Relaxed structures: Ba2Sc2P2O

In Ba2Sc2P2O, every Sc atom was replaced by Al or In. Each began in the structure of Ba2Sc2P2O, and the atoms and the lattice relaxed within its symmetry.

Ba2Sc2P2O (I4/mmm), relaxed in r2SCAN (VASP):
{"group": "I4/mmm", "cell": {"a": 4.241, "c": 21.651}, "sites": [["Ba", "4e", 0, 0, 0.1489], ["O", "2a", 0, 0, 0], ["P", "4e", 0, 0, 0.4169], ["Sc", "4c", 0, 0.5, 0]]}

Ba2Sc2P2O (I4/mmm), relaxed in r2SCAN-L (VASP):
{"group": "I4/mmm", "cell": {"a": 4.23, "c": 21.372}, "sites": [["Ba", "4e", 0, 0, 0.1502], ["O", "2a", 0, 0, 0], ["P", "4e", 0, 0, 0.4162], ["Sc", "4c", 0, 0.5, 0]]}

Ba2Sc2P2O (I4/mmm), relaxed in BLYP (SIESTA):
{"group": "I4/mmm", "cell": {"a": 4.303, "c": 20.97}, "sites": [["Ba", "4e", 0, 0, 0.1559], ["O", "2a", 0, 0, 0], ["P", "4e", 0, 0, 0.4123], ["Sc", "4c", 0, 0.5, 0]]}

Ba2Al2P2O (I4/mmm), relaxed in PBEsol (VASP):
{"group": "I4/mmm", "cell": {"a": 4.001, "c": 20.631}, "sites": [["Al", "4c", 0, 0.5, 0], ["Ba", "4e", 0, 0, 0.1467], ["O", "2a", 0, 0, 0], ["P", "4e", 0, 0, 0.422]]}

Ba2Al2P2O (I4/mmm), relaxed in BLYP (SIESTA):
{"group": "I4/mmm", "cell": {"a": 4.116, "c": 20.908}, "sites": [["Al", "4c", 0, 0.5, 0], ["Ba", "4e", 0, 0, 0.1537], ["O", "2a", 0, 0, 0], ["P", "4e", 0, 0, 0.4207]]}

Ba2In2P2O (I4/mmm), unstable to distortion according to a learned potential, relaxed in PBEsol (VASP):
{"group": "I4/mmm", "cell": {"a": 4.608, "c": 16.041}, "sites": [["Ba", "4e", 0, 0, 0.1675], ["In", "4c", 0, 0.5, 0], ["O", "2a", 0, 0, 0], ["P", "4e", 0, 0, 0.3786]]}

Ba2In2P2O (I4/mmm), unstable to distortion according to a learned potential, relaxed in r2SCAN-L (VASP):
{"group": "I4/mmm", "cell": {"a": 4.672, "c": 16.333}, "sites": [["Ba", "4e", 0, 0, 0.1666], ["In", "4c", 0, 0.5, 0], ["O", "2a", 0, 0, 0], ["P", "4e", 0, 0, 0.375]]}

Ba2In2P2O (I4/mmm), unstable to distortion according to a learned potential, relaxed in BLYP (SIESTA):
{"group": "I4/mmm", "cell": {"a": 4.859, "c": 16.952}, "sites": [["Ba", "4e", 0, 0, 0.1637], ["In", "4c", 0, 0.5, 0], ["O", "2a", 0, 0, 0], ["P", "4e", 0, 0, 0.3697]]}

Ba2Al2P2O (I4/mmm), held on the lattice of Ba2Sc2P2O, relaxed in r2SCAN (VASP):
{"group": "I4/mmm", "cell": {"a": 4.241, "c": 21.651}, "sites": [["Al", "4c", 0, 0.5, 0], ["Ba", "4e", 0, 0, 0.1352], ["O", "2a", 0, 0, 0], ["P", "4e", 0, 0, 0.4271]]}

Ba2Al2P2O (I4/mmm), held on the lattice of Ba2Sc2P2O, relaxed in PBEsol (VASP):
{"group": "I4/mmm", "cell": {"a": 4.206, "c": 20.818}, "sites": [["Al", "4c", 0, 0.5, 0], ["Ba", "4e", 0, 0, 0.1363], ["O", "2a", 0, 0, 0], ["P", "4e", 0, 0, 0.4239]]}

Ba2Al2P2O (I4/mmm), held on the lattice of Ba2Sc2P2O, relaxed in BLYP (SIESTA):
{"group": "I4/mmm", "cell": {"a": 4.303, "c": 20.97}, "sites": [["Al", "4c", 0, 0.5, 0], ["Ba", "4e", 0, 0, 0.1463], ["O", "2a", 0, 0, 0], ["P", "4e", 0, 0, 0.4207]]}
